Relaxed structures from a DFT study of PF2 adsorbed on Co/Si-terminated CoSi(100)

They can include metastable forms and reference structures, such as a clean host or a free molecule. Learned potentials proposed many of the starting structures, and made any amorphous part.

A slab (Co48F2PSi48), relaxed in rev-vdW-DF2 with the first 48 atoms held:
99
Lattice="12.4992 0 0 -3.1248 9.3744 0 0 0 22.5" pbc="T T F"
Co 0 2.219 6
Co 6.25 2.219 6
Co 3.125 5.344 6
Co 9.374 5.344 6
Co 0 8.469 6
Co 6.25 8.469 6
Si 0.983 0 6.055
Si 7.232 0 6.055
Si 4.107 3.125 6.055
Si 10.357 3.125 6.055
Si 0.983 6.25 6.055
Si 7.232 6.25 6.055
Si 4.687 0.58 6.874
Si 10.937 0.58 6.874
Co 2.468 1.562 6.929
Co 8.718 1.562 6.929
Si 1.562 3.704 6.874
Si 7.812 3.704 6.874
Co -0.657 4.687 6.929
Co 5.593 4.687 6.929
Si -1.562 6.829 6.874
Si 4.687 6.829 6.874
Co 2.468 7.812 6.929
Co 8.718 7.812 6.929
Co 4.687 2.468 8.21
Co 10.937 2.468 8.21
Co 1.562 5.593 8.21
Co 7.812 5.593 8.21
Co -1.562 8.718 8.21
Co 4.687 8.718 8.21
Si 0.58 1.562 8.264
Si 6.829 1.562 8.264
Si 3.704 4.687 8.264
Si 9.954 4.687 8.264
Si 0.58 7.812 8.264
Si 6.829 7.812 8.264
Co 5.344 0 9.139
Co 11.594 0 9.139
Si 3.125 0.983 9.084
Si 9.374 0.983 9.084
Co 2.219 3.125 9.139
Co 8.469 3.125 9.139
Si 0 4.107 9.084
Si 6.25 4.107 9.084
Co -0.906 6.25 9.139
Co 5.344 6.25 9.139
Si 3.125 7.232 9.084
Si 9.374 7.232 9.084
Co 0.017 2.219 10.425
Co 6.265 2.237 10.434
Co 3.135 5.338 10.421
Co 9.383 5.338 10.421
Co 0.007 8.466 10.426
Co 6.267 8.467 10.419
Si 7.235 0.003 10.477
Si 4.112 3.133 10.504
Si 10.363 3.124 10.489
Si 0.981 6.248 10.492
Si 7.224 6.245 10.512
Si -2.143 9.373 10.495
Si 4.688 0.572 11.303
Si 10.953 0.565 11.3
Co 2.486 1.539 11.31
Co 8.744 1.527 11.302
Si 1.57 3.699 11.304
Si 7.839 3.69 11.301
Co -0.641 4.662 11.312
Si -1.563 6.815 11.304
Si 4.686 6.839 11.28
Co 2.472 7.798 11.298
Co 8.729 7.781 11.315
Co 5.605 4.674 11.395
Co 4.74 2.468 12.617
Co 10.998 2.484 12.601
Co 1.611 5.627 12.617
Co 7.828 5.577 12.62
Co -1.522 8.732 12.612
Co 4.726 8.749 12.584
Si 6.87 1.513 12.828
Si 3.728 4.676 12.823
Si 0.6 7.796 12.841
Si 0.622 1.546 12.852
Si 9.975 4.67 12.85
Si 6.856 7.79 12.884
Co 8.521 3.025 13.386
Co 2.216 3.084 13.406
Co -0.919 6.194 13.409
Co 2.205 9.317 13.421
Co 8.474 9.318 13.4
Si 3.212 0.949 13.474
Si 9.495 0.915 13.459
Si 0.103 4.072 13.468
Co 5.287 6.259 13.47
Si 3.2 7.222 13.455
Si 9.452 7.179 13.472
Si 6.406 3.907 13.562
P 5.657 5.229 15.233
F 4.556 4.672 16.254
F 6.78 5.546 16.328

A slab (Co48F2PSi48), relaxed in rev-vdW-DF2 with the first 48 atoms held:
99
Lattice="12.4992 0 0 -3.1248 9.3744 0 0 0 22.5" pbc="T T F"
Co 0 2.219 6
Co 6.25 2.219 6
Co 3.125 5.344 6
Co 9.374 5.344 6
Co 0 8.469 6
Co 6.25 8.469 6
Si 0.983 0 6.055
Si 7.232 0 6.055
Si 4.107 3.125 6.055
Si 10.357 3.125 6.055
Si 0.983 6.25 6.055
Si 7.232 6.25 6.055
Si 4.687 0.58 6.874
Si 10.937 0.58 6.874
Co 2.468 1.562 6.929
Co 8.718 1.562 6.929
Si 1.562 3.704 6.874
Si 7.812 3.704 6.874
Co -0.657 4.687 6.929
Co 5.593 4.687 6.929
Si -1.562 6.829 6.874
Si 4.687 6.829 6.874
Co 2.468 7.812 6.929
Co 8.718 7.812 6.929
Co 4.687 2.468 8.21
Co 10.937 2.468 8.21
Co 1.562 5.593 8.21
Co 7.812 5.593 8.21
Co -1.562 8.718 8.21
Co 4.687 8.718 8.21
Si 0.58 1.562 8.264
Si 6.829 1.562 8.264
Si 3.704 4.687 8.264
Si 9.954 4.687 8.264
Si 0.58 7.812 8.264
Si 6.829 7.812 8.264
Co 5.344 0 9.139
Co 11.594 0 9.139
Si 3.125 0.983 9.084
Si 9.374 0.983 9.084
Co 2.219 3.125 9.139
Co 8.469 3.125 9.139
Si 0 4.107 9.084
Si 6.25 4.107 9.084
Co -0.906 6.25 9.139
Co 5.344 6.25 9.139
Si 3.125 7.232 9.084
Si 9.374 7.232 9.084
Co 0.009 2.214 10.422
Co 6.258 2.218 10.427
Co 3.136 5.344 10.424
Co 9.387 5.343 10.422
Co 0.02 8.467 10.422
Co 6.264 8.477 10.421
Si 0.981 0.002 10.491
Si 7.234 0.005 10.501
Si 4.104 3.127 10.491
Si 10.358 3.108 10.499
Si 0.986 6.248 10.495
Si 7.234 6.257 10.488
Si 4.69 0.572 11.306
Co 2.478 1.534 11.31
Co 8.717 1.551 11.325
Si 1.564 3.69 11.302
Si 7.806 3.716 11.288
Co -0.64 4.649 11.308
Co 5.6 4.677 11.3
Si -1.545 6.808 11.299
Si 4.693 6.833 11.299
Co 2.494 7.793 11.31
Co 8.743 7.785 11.319
Si 10.94 0.545 11.353
Co 10.943 2.434 12.612
Co 4.718 2.499 12.607
Co 1.608 5.608 12.611
Co 7.863 5.635 12.604
Co -1.489 8.722 12.588
Co 4.75 8.755 12.629
Si 6.828 1.577 12.844
Si 9.996 4.661 12.844
Si 0.623 7.791 12.843
Si 6.87 7.812 12.829
Si 0.605 1.524 12.879
Si 3.733 4.678 12.853
Co 2.207 3.072 13.401
Co 8.41 3.157 13.394
Co -0.884 6.176 13.396
Co 5.334 6.22 13.402
Co 2.209 9.329 13.413
Si 3.216 0.949 13.471
Si 0.085 4.033 13.463
Si 6.316 4.108 13.458
Si 9.521 7.143 13.489
Si 3.222 7.206 13.466
Co 8.593 9.197 13.484
Si 9.254 1.063 13.609
P 10.668 0.312 15.196
F 11.081 1.439 16.254
F 6.962 8.639 16.258

A slab (Co48F2PSi48), relaxed in rev-vdW-DF2 with the first 48 atoms held:
99
Lattice="12.4992 0 0 -3.1248 9.3744 0 0 0 22.5" pbc="T T F"
Co 0 2.219 6
Co 6.25 2.219 6
Co 3.125 5.344 6
Co 9.374 5.344 6
Co 0 8.469 6
Co 6.25 8.469 6
Si 0.983 0 6.055
Si 7.232 0 6.055
Si 4.107 3.125 6.055
Si 10.357 3.125 6.055
Si 0.983 6.25 6.055
Si 7.232 6.25 6.055
Si 4.687 0.58 6.874
Si 10.937 0.58 6.874
Co 2.468 1.562 6.929
Co 8.718 1.562 6.929
Si 1.562 3.704 6.874
Si 7.812 3.704 6.874
Co -0.657 4.687 6.929
Co 5.593 4.687 6.929
Si -1.562 6.829 6.874
Si 4.687 6.829 6.874
Co 2.468 7.812 6.929
Co 8.718 7.812 6.929
Co 4.687 2.468 8.21
Co 10.937 2.468 8.21
Co 1.562 5.593 8.21
Co 7.812 5.593 8.21
Co -1.562 8.718 8.21
Co 4.687 8.718 8.21
Si 0.58 1.562 8.264
Si 6.829 1.562 8.264
Si 3.704 4.687 8.264
Si 9.954 4.687 8.264
Si 0.58 7.812 8.264
Si 6.829 7.812 8.264
Co 5.344 0 9.139
Co 11.594 0 9.139
Si 3.125 0.983 9.084
Si 9.374 0.983 9.084
Co 2.219 3.125 9.139
Co 8.469 3.125 9.139
Si 0 4.107 9.084
Si 6.25 4.107 9.084
Co -0.906 6.25 9.139
Co 5.344 6.25 9.139
Si 3.125 7.232 9.084
Si 9.374 7.232 9.084
Co 0.019 2.232 10.431
Co 6.26 2.219 10.424
Co 3.115 5.334 10.448
Co 9.38 5.338 10.417
Co 0.007 8.46 10.421
Co 6.261 8.461 10.422
Si 0.981 0.005 10.478
Si 4.105 3.129 10.5
Si 10.354 3.128 10.487
Si 0.982 6.231 10.53
Si 7.234 6.245 10.497
Si 4.107 9.372 10.489
Si 4.698 0.59 11.283
Si 10.942 0.553 11.301
Co 2.485 1.544 11.297
Co 8.728 1.534 11.306
Si 1.581 3.729 11.312
Si 7.82 3.696 11.301
Co -0.636 4.681 11.331
Co 5.611 4.662 11.312
Si -1.566 6.815 11.302
Si 4.697 6.818 11.3
Co 2.487 7.77 11.329
Co 8.739 7.779 11.314
Co 4.733 2.497 12.623
Co 10.953 2.456 12.585
Co 7.878 5.613 12.618
Co -1.542 8.738 12.591
Co 4.751 8.748 12.602
Si 0.566 7.889 12.719
Si 0.615 1.513 12.828
Si 6.874 7.796 12.841
Si 6.863 1.553 12.853
Si 3.764 4.661 12.876
Si 9.99 4.674 12.863
Co 1.652 5.674 12.872
Co 2.181 3.088 13.402
Co 8.469 3.073 13.396
Si 0.023 3.933 13.402
Co 5.366 6.204 13.4
Co 2.209 9.339 13.375
Co 8.468 9.308 13.421
Si 9.463 0.937 13.476
Si 3.209 0.959 13.459
Si 6.357 4.074 13.477
Co -0.862 6.184 13.473
Si 3.29 7.226 13.478
Si 9.489 7.193 13.502
P 0.719 6.03 14.853
F 1.225 7.277 15.755
F 1.071 4.961 16.008

A slab (Co48F2PSi48), relaxed in rev-vdW-DF2 with the first 48 atoms held:
99
Lattice="12.4992 0 0 -3.1248 9.3744 0 0 0 22.5" pbc="T T F"
Co 0 2.219 6
Co 6.25 2.219 6
Co 3.125 5.344 6
Co 9.374 5.344 6
Co 0 8.469 6
Co 6.25 8.469 6
Si 0.983 0 6.055
Si 7.232 0 6.055
Si 4.107 3.125 6.055
Si 10.357 3.125 6.055
Si 0.983 6.25 6.055
Si 7.232 6.25 6.055
Si 4.687 0.58 6.874
Si 10.937 0.58 6.874
Co 2.468 1.562 6.929
Co 8.718 1.562 6.929
Si 1.562 3.704 6.874
Si 7.812 3.704 6.874
Co -0.657 4.687 6.929
Co 5.593 4.687 6.929
Si -1.562 6.829 6.874
Si 4.687 6.829 6.874
Co 2.468 7.812 6.929
Co 8.718 7.812 6.929
Co 4.687 2.468 8.21
Co 10.937 2.468 8.21
Co 1.562 5.593 8.21
Co 7.812 5.593 8.21
Co -1.562 8.718 8.21
Co 4.687 8.718 8.21
Si 0.58 1.562 8.264
Si 6.829 1.562 8.264
Si 3.704 4.687 8.264
Si 9.954 4.687 8.264
Si 0.58 7.812 8.264
Si 6.829 7.812 8.264
Co 5.344 0 9.139
Co 11.594 0 9.139
Si 3.125 0.983 9.084
Si 9.374 0.983 9.084
Co 2.219 3.125 9.139
Co 8.469 3.125 9.139
Si 0 4.107 9.084
Si 6.25 4.107 9.084
Co -0.906 6.25 9.139
Co 5.344 6.25 9.139
Si 3.125 7.232 9.084
Si 9.374 7.232 9.084
Co 0.017 2.215 10.429
Co 6.236 2.208 10.449
Co 3.136 5.347 10.439
Co 9.382 5.341 10.418
Co 0.016 8.473 10.421
Co 6.26 8.459 10.42
Si 4.107 3.123 10.518
Si 10.362 3.128 10.482
Si 0.987 6.258 10.504
Si 7.227 6.252 10.49
Si -2.144 9.373 10.482
Si 4.109 9.363 10.484
Si 4.697 0.607 11.313
Si 10.944 0.565 11.299
Co 2.502 1.55 11.292
Co 8.756 1.536 11.278
Si 1.568 3.701 11.308
Si 7.814 3.706 11.288
Co 5.596 4.649 11.338
Co -0.637 4.659 11.302
Si -1.556 6.807 11.295
Si 4.682 6.815 11.315
Co 2.465 7.821 11.35
Co 8.733 7.786 11.307
Co 10.973 2.492 12.597
Co 1.612 5.609 12.631
Co 7.865 5.627 12.599
Co -1.543 8.709 12.588
Co 4.732 8.733 12.603
Si 6.932 1.521 12.73
Si 0.581 1.555 12.822
Si 9.987 4.676 12.839
Si 6.859 7.803 12.834
Co 4.761 2.486 12.886
Si 3.732 4.687 12.897
Si 0.622 7.775 12.876
Si 3.068 0.862 13.382
Co 2.195 3.056 13.413
Co 8.466 3.08 13.376
Co -0.911 6.193 13.398
Co 5.338 6.22 13.416
Co 8.457 9.322 13.404
Si 9.467 0.95 13.47
Si 0.085 4.069 13.466
Si 6.38 4.12 13.486
Si 3.214 7.222 13.532
Si 9.463 7.185 13.478
Co 2.225 9.35 13.487
P 5.133 1.546 14.86
F 6.325 2.062 15.816
F 4.022 1.724 16.013

A slab (Co48F2PSi48), relaxed in rev-vdW-DF2 with the first 48 atoms held:
99
Lattice="12.4992 0 0 -3.1248 9.3744 0 0 0 22.5" pbc="T T F"
Co 0 2.219 6
Co 6.25 2.219 6
Co 3.125 5.344 6
Co 9.374 5.344 6
Co 0 8.469 6
Co 6.25 8.469 6
Si 0.983 0 6.055
Si 7.232 0 6.055
Si 4.107 3.125 6.055
Si 10.357 3.125 6.055
Si 0.983 6.25 6.055
Si 7.232 6.25 6.055
Si 4.687 0.58 6.874
Si 10.937 0.58 6.874
Co 2.468 1.562 6.929
Co 8.718 1.562 6.929
Si 1.562 3.704 6.874
Si 7.812 3.704 6.874
Co -0.657 4.687 6.929
Co 5.593 4.687 6.929
Si -1.562 6.829 6.874
Si 4.687 6.829 6.874
Co 2.468 7.812 6.929
Co 8.718 7.812 6.929
Co 4.687 2.468 8.21
Co 10.937 2.468 8.21
Co 1.562 5.593 8.21
Co 7.812 5.593 8.21
Co -1.562 8.718 8.21
Co 4.687 8.718 8.21
Si 0.58 1.562 8.264
Si 6.829 1.562 8.264
Si 3.704 4.687 8.264
Si 9.954 4.687 8.264
Si 0.58 7.812 8.264
Si 6.829 7.812 8.264
Co 5.344 0 9.139
Co 11.594 0 9.139
Si 3.125 0.983 9.084
Si 9.374 0.983 9.084
Co 2.219 3.125 9.139
Co 8.469 3.125 9.139
Si 0 4.107 9.084
Si 6.25 4.107 9.084
Co -0.906 6.25 9.139
Co 5.344 6.25 9.139
Si 3.125 7.232 9.084
Si 9.374 7.232 9.084
Co 0.005 2.232 10.431
Co 6.261 2.205 10.433
Co 3.159 5.333 10.416
Co 9.384 5.34 10.423
Co -0.001 8.472 10.384
Co 6.261 8.46 10.434
Si 0.97 0.018 10.47
Si 4.114 3.113 10.497
Si 10.353 3.136 10.518
Si 1 6.223 10.451
Si 7.237 6.239 10.511
Si 4.111 9.372 10.505
Si 4.7 0.564 11.321
Si 10.937 0.574 11.309
Co 8.725 1.525 11.331
Co 2.48 1.553 11.293
Si 1.561 3.689 11.311
Si 7.824 3.683 11.314
Co 5.623 4.643 11.32
Si -1.579 6.817 11.315
Si 4.711 6.815 11.303
Co 2.503 7.798 11.295
Co 8.732 7.781 11.331
Co -0.658 4.707 11.358
Si 0.568 7.8 12.517
Co 4.718 2.425 12.634
Co 10.982 2.495 12.633
Co 1.628 5.597 12.556
Co 7.902 5.602 12.636
Co -1.545 8.769 12.557
Co 4.701 8.728 12.652
Si 0.6 1.571 12.847
Si 3.745 4.647 12.831
Si 6.806 1.464 12.902
Si 6.858 7.788 12.86
Si 10.045 4.7 12.958
Co 2.194 3.099 13.432
Co 8.457 3.058 13.403
Co 5.358 6.175 13.4
Co 8.468 9.319 13.414
Si 9.47 0.936 13.48
Si 3.123 0.972 13.479
Si 6.356 4.044 13.471
Si 0.095 4.132 13.538
Si 3.239 7.113 13.462
Si 9.519 7.219 13.516
Co -0.746 6.33 13.555
Co 1.985 9.085 13.681
P 0.581 7.598 14.972
F 1.409 6.737 16.059
F -0.272 8.442 16.053
